Relaxed structures: Zn0.375Cd0.625Se/Zn0.6875Cd0.3125S0.25Se0.75 on InP(001)

Each layer is strained to the substrate's lattice, and an alloy is one quasirandom cell.

Bulk Zn0.6875Cd0.3125S0.25Se0.75, strained in its (001) plane (5 Cd, 4 S, 12 Se and 11 Zn atoms), relaxed in r2SCAN+rVV10:
32
Lattice="8.3226 0 0 0 8.3226 0 0 0 11.013" pbc="T T T"
Zn 0.071 0.04 0.744
Zn 4.097 0.033 0.747
Zn 0.078 4.119 0.737
Zn 4.091 4.124 0.74
S 2.078 0.114 1.963
S 2.07 4.043 1.992
Se 6.269 4.175 2.042
Se 6.255 8.313 2.004
Zn 2.057 2.06 3.247
Cd 2.006 6.256 3.296
Zn 6.275 2.055 3.351
Zn 6.333 6.277 3.41
Se 4.13 2.057 4.569
Se 0.047 1.961 4.679
Se 4.245 6.26 4.688
S 8.248 6.377 4.786
Cd 0.016 4.189 6.101
Cd 4.133 4.117 6.176
Zn 0.07 8.297 6.175
Cd 4.079 0.038 6.252
Se 6.363 0.107 7.58
Se 6.257 4.058 7.691
S 1.945 8.313 7.661
Se 2.055 4.17 7.762
Zn 2.048 1.994 8.977
Zn 2.051 6.331 8.988
Zn 6.268 2.051 9.057
Cd 6.249 6.276 9.089
Se 4.143 2.057 10.344
Se 0.017 2.07 10.38
Se 0.136 6.25 10.506
Se 4.013 6.258 10.474

A superlattice of the two layers (21 Cd, 7 S, 41 Se and 27 Zn atoms), relaxed in r2SCAN:
96
Lattice="8.3226 0 0 0 8.3226 0 0 0 34.5684" pbc="T T T"
Zn 8.294 0.017 0.673
Cd 8.296 4.172 0.711
Cd 4.158 0.07 0.796
Cd 4.161 4.088 0.802
Se 1.919 0.118 2.201
Se 6.376 0.134 2.227
Se 2.041 4.057 2.356
Se 6.257 4.053 2.384
Cd 2.024 6.299 3.741
Cd 6.281 6.305 3.75
Zn 1.999 2.042 3.763
Zn 6.282 2.046 3.783
Se 4.138 1.95 5.073
Se 8.31 2.077 5.234
Se 4.149 6.347 5.278
Se 8.317 6.242 5.406
Zn 4.139 0.039 6.644
Zn 8.311 0.034 6.661
Cd 4.152 4.091 6.654
Zn 8.319 4.124 6.669
Se 2.067 0.02 8.004
Se 6.227 0.019 7.992
Se 1.957 4.157 8.138
Se 6.354 4.158 8.13
Cd 2.024 2.038 9.695
Cd 6.299 2.036 9.682
Cd 2.029 6.3 9.696
Cd 6.296 6.302 9.687
Se 4.167 2.074 11.208
Se 4.167 6.249 11.253
Se 8.319 1.953 11.374
Se 0 6.378 11.416
Cd 0.005 4.144 12.844
Cd 4.18 4.136 12.829
Zn 0.009 0.033 12.9
Cd 4.181 0.026 12.855
Se 2.001 0.102 14.361
Se 6.35 0.089 14.379
Se 2.101 4.049 14.44
Se 6.246 4.063 14.461
Zn 2.098 2.057 15.872
Zn 6.269 2.057 15.87
Cd 2.087 6.257 15.868
Cd 6.266 6.258 15.923
Se 0.019 2.079 17.245
Se 4.184 2.06 17.254
Se 0.038 6.234 17.505
Se 4.154 6.225 17.495
Zn 4.133 0.045 18.705
Zn 0.06 0.074 18.691
Zn 0.055 4.077 18.708
Zn 4.137 4.079 18.743
S 2.085 0.122 19.904
Se 6.271 0.013 20.008
S 2.073 4.026 19.95
Se 6.288 4.142 20.075
Zn 2.06 2.052 21.232
Cd 2.01 6.257 21.254
Zn 6.279 2.045 21.396
Zn 6.339 6.279 21.404
Se 4.119 2.048 22.59
Se 0.067 1.956 22.7
Se 4.241 6.254 22.679
S 8.263 6.375 22.784
Cd 0.023 4.191 24.123
Cd 4.131 4.119 24.193
Zn 0.079 8.291 24.192
Cd 4.082 0.022 24.271
Se 6.366 0.104 25.61
Se 6.258 4.055 25.719
S 1.948 8.305 25.696
Se 2.058 4.173 25.799
Zn 2.047 1.993 27.016
Zn 2.05 6.33 27.046
Zn 6.269 2.05 27.101
Cd 6.249 6.273 27.129
Se 0.02 2.068 28.44
Se 4.139 2.055 28.401
Se 4.014 6.26 28.527
Se 0.133 6.253 28.561
Zn 0.073 0.036 29.829
Zn 4.084 0.031 29.826
Zn 0.084 4.125 29.815
Zn 4.077 4.127 29.813
S 2.074 0.107 31.076
S 2.067 4.056 31.093
Se 6.263 4.192 31.106
Se 6.247 8.306 31.095
Zn 2.058 2.068 32.355
Zn 6.264 2.077 32.402
Cd 2.008 6.257 32.45
Zn 6.321 6.269 32.518
Se 4.147 2.085 33.67
Se 0.01 1.999 33.758
Se 4.254 6.237 33.852
S 8.221 6.363 33.925
